Relaxed surfaces of Li2ZnSiS4 (Pmn21)

Miller indices refer to the conventional cell with roughly a = 7.6 Å, b = 6.5 Å, c = 6.2 Å. A slab's termination, or an adsorbate's site, needn't be the most stable one. Unless it was free, the lattice is the bulk crystal's, which may come from another functional.

A (110) slab (12 Li, 24 S, 6 Si and 6 Zn atoms), relaxed in r2SCAN+rVV10:
48
Lattice="6.1622 0 0 0 9.9579 0 0 0 27.9042" pbc="T T F"
S 0.788 2.199 6.954
S 3.719 9.618 7.447
Li 6.083 0.076 7.496
Zn 2.914 1.782 7.606
S 0.676 5.472 8.136
Li 3.01 5.666 8.183
S 4.072 3.551 8.382
Si 0.082 3.519 8.485
Si 3.1 9.149 9.44
S 0.963 9.161 9.412
Li 0.044 6.998 9.828
S 3.791 7.189 9.882
S 0.685 2.857 10.454
Li 3.115 2.954 10.564
S 3.829 0.637 10.82
Zn 0.018 0.658 10.947
Zn 3.093 6.608 12.062
S 0.759 6.686 12.1
Li 0.04 4.399 12.232
S 3.782 4.38 12.411
S 0.691 0.08 13.134
Li 3.1 0.24 13.074
Si 0.013 8.049 13.54
S 4.045 8.079 13.563
S 0.964 3.801 14.341
Si 3.094 3.831 14.364
Li 0.019 1.682 14.83
S 3.772 1.842 14.77
S 0.701 7.5 15.493
Li 3.121 7.481 15.672
S 3.84 5.194 15.804
Zn 0.012 5.272 15.842
Zn 3.099 1.264 16.957
S 0.748 1.285 17.084
Li 0.034 8.926 17.341
S 3.766 9.023 17.45
S 0.71 4.691 18.023
Li 3.125 4.882 18.076
Si 0.018 2.731 18.465
S 4.044 2.719 18.492
Si 3.163 8.361 19.419
S 0.991 8.329 19.523
Li 6.091 6.214 19.721
S 3.757 6.408 19.768
Zn 5.995 0.14 20.298
Li 3.002 1.846 20.408
S 0.638 2.262 20.457
S 3.87 9.681 20.95

A (120) slab (16 Li, 32 S, 8 Si and 8 Zn atoms), relaxed in r2SCAN+rVV10:
64
Lattice="6.1622 0 0 0 16.0997 0 0 0 27.3841" pbc="T T F"
S 3.718 0.523 7.082
Li 6.063 0.954 7.275
S 0.812 3.111 7.422
Zn 2.932 2.484 7.919
S 3.688 13.494 8.548
Li 6.032 13.568 8.825
Si 3.107 15.512 8.806
S 0.958 15.613 8.798
S 4.086 3.937 9.199
Si 0.096 3.881 9.287
S 0.695 5.841 9.569
Li 3.032 6.028 9.632
S 3.702 10.066 10.131
Li 6.055 10.225 10.362
Zn 3.139 12.31 10.508
S 3.829 0.372 10.575
S 0.773 12.398 10.646
Zn 0.015 0.4 10.731
S 0.693 2.631 10.952
Li 3.13 2.669 11.071
Li 0.067 6.777 11.651
S 3.82 7.003 11.678
S 0.991 8.949 11.948
Si 3.124 9.017 11.893
Si 0.009 13.255 12.439
S 4.045 13.271 12.415
S 0.689 15.274 12.64
Li 3.106 15.44 12.626
Li 0.047 3.556 13.121
S 3.784 3.494 13.258
Zn 3.12 5.764 13.547
S 0.789 5.757 13.697
S 3.87 9.875 13.687
Zn 0.039 9.868 13.838
S 0.703 12.138 14.126
Li 3.128 12.076 14.263
S 3.77 0.358 14.744
Li 0.025 0.191 14.759
Si 3.09 2.377 14.945
S 0.964 2.361 14.969
S 4.073 6.682 15.436
Si 0.043 6.614 15.491
S 0.739 8.629 15.706
Li 3.148 8.855 15.733
Li 0.049 12.963 16.313
S 3.774 13.001 16.432
S 3.854 3.234 16.738
Zn 3.096 15.231 16.653
S 0.748 15.26 16.81
Zn 0.057 3.322 16.876
Li 2.974 5.407 17.022
S 0.621 5.566 17.253
Li 6.114 9.604 17.752
S 3.776 9.791 17.815
Si 3.177 11.751 18.097
S 1.005 11.695 18.185
S 4.039 0.019 18.586
Si 0.026 0.12 18.579
Li 2.951 2.064 18.559
S 0.607 2.137 18.837
Zn 6.013 13.148 19.465
S 3.893 12.52 19.962
Li 2.982 14.678 20.109
S 0.637 15.109 20.302

A (230) slab (24 Li, 48 S, 12 Si and 12 Zn atoms), relaxed in r2SCAN+rVV10:
96
Lattice="6.1622 0 0 0 25.7561 0 0 0 27.5201" pbc="T T F"
S 3.706 0.102 7.114
S 0.799 2.712 7.109
Li 6.051 0.553 7.249
Zn 2.918 2.156 7.685
S 4.074 3.763 8.764
Si 0.084 3.721 8.857
S 0.68 5.701 8.88
Li 3.015 5.89 8.918
S 0.945 25.079 8.947
S 3.737 10.051 8.953
S 3.676 22.948 8.979
Si 3.095 24.982 8.968
Li 6.098 10.462 9.12
S 0.832 12.642 9.073
Li 6.021 23.052 9.242
Zn 2.96 12.087 9.622
S 3.816 0.408 10.597
Zn 0.003 0.458 10.744
S 0.682 2.697 10.67
S 4.111 13.665 10.743
Li 3.117 2.749 10.785
Li 0.059 6.956 10.792
S 3.805 7.144 10.818
S 0.981 9.161 10.774
Si 3.119 9.162 10.796
Si 0.12 13.611 10.843
S 0.718 15.591 10.923
Li 3.053 15.78 10.982
S 3.695 19.765 11.012
Zn 3.125 22.036 11.08
Li 6.054 19.93 11.206
S 0.758 22.132 11.203
S 3.855 10.301 12.433
Zn 0.041 10.282 12.575
S 0.721 12.53 12.621
Li 0.036 3.917 12.684
S 3.774 3.866 12.836
Zn 3.103 6.145 12.832
Li 3.168 12.635 12.779
S 4.031 23.234 12.847
S 0.675 25.251 12.798
Li 3.092 25.413 12.764
S 0.773 6.178 12.947
Li 0.069 16.678 12.916
S 3.821 16.936 12.944
Si 3.117 18.954 12.895
Si 6.157 23.222 12.865
S 0.983 18.882 12.959
Si 0.036 7.253 14.625
S 4.064 7.325 14.561
S 0.739 9.271 14.576
Li 3.151 9.528 14.604
S 3.854 20.028 14.573
S 3.756 0.956 14.722
S 0.95 2.972 14.673
Si 3.076 2.984 14.655
Li 0.087 13.571 14.741
Zn 0.022 20.062 14.688
S 0.692 22.341 14.684
Li 0.011 0.794 14.756
Li 3.118 22.29 14.836
S 3.802 13.677 14.899
Zn 3.123 15.924 14.945
S 0.774 15.905 15.087
S 3.839 4.075 16.317
Li 2.973 6.277 16.314
Zn 0.044 4.17 16.441
S 0.614 6.442 16.508
Li 6.134 10.426 16.539
S 3.799 10.615 16.598
Si 3.201 12.596 16.677
Si 0.037 17.045 16.724
S 4.062 17.046 16.746
S 0.724 19.063 16.703
Li 3.14 19.25 16.728
Li 0.036 23.458 16.736
S 1.03 12.541 16.777
S 3.763 23.51 16.85
Zn 3.084 25.748 16.776
S 0.735 0.042 16.923
Zn 6.041 14.119 17.898
Li 2.94 3.154 18.278
S 3.913 13.565 18.447
Li 3.017 15.745 18.4
S 0.595 3.258 18.541
S 4.026 1.128 18.573
Si 0.013 1.225 18.552
S 0.656 16.155 18.567
Li 6.096 20.316 18.602
S 3.761 20.506 18.64
Si 3.165 22.486 18.663
S 0.992 22.444 18.756
Zn 5.999 24.051 19.835
Li 2.97 25.654 20.271
S 0.624 0.349 20.406
S 3.88 23.495 20.411
